Relaxed surfaces of SrTi3O7 (P21/m)

Miller indices refer to the conventional cell with roughly a = 6.6 Å, b = 3.8 Å, c = 10.7 Å, beta = 98.0°. A slab's termination, or an adsorbate's site, needn't be the most stable one. Unless it was free, the lattice is the bulk crystal's, which may come from another functional.

A (101) slab (28 O, 4 Sr and 12 Ti atoms), relaxed in r2SCAN:
44
Lattice="3.8009 0 0 0 13.3393 0 0 0 26.7339" pbc="T T F"
O 2.851 6.233 7.665
Ti 2.851 4.976 8.84
Sr 0.95 7.638 8.772
O 0.95 4.601 8.925
O 2.851 2.933 9.104
O 2.851 9.116 9.282
O 0.95 0.819 9.533
Ti 0.95 2.645 9.587
O 2.851 12.077 10.203
O 2.851 6.195 10.297
Ti 0.95 12.551 10.485
Ti 2.851 10.126 10.719
O 0.95 10.526 10.776
O 0.95 2.963 11.339
O 2.851 8.372 11.917
Ti 2.851 6.51 12.066
O 0.95 13.218 12.104
O 0.95 6.286 12.514
Sr 2.851 1.499 12.562
O 2.851 4.516 12.668
O 2.851 10.703 12.831
Ti 0.95 4.157 13.01
Ti 2.851 9.182 13.724
O 0.95 2.636 13.903
O 0.95 8.823 14.066
O 2.851 7.053 14.22
Sr 0.95 11.84 14.172
O 2.851 0.121 14.63
Ti 0.95 6.829 14.668
O 0.95 4.967 14.817
O 2.851 10.377 15.395
O 2.851 2.813 15.958
Ti 0.95 3.213 16.015
Ti 2.851 0.788 16.249
O 0.95 7.144 16.437
O 0.95 1.263 16.531
Ti 2.851 10.694 17.147
O 2.851 12.521 17.201
O 0.95 4.223 17.452
O 0.95 10.407 17.63
O 2.851 8.738 17.809
Ti 0.95 8.364 17.894
Sr 2.851 5.702 17.962
O 0.95 7.106 19.069
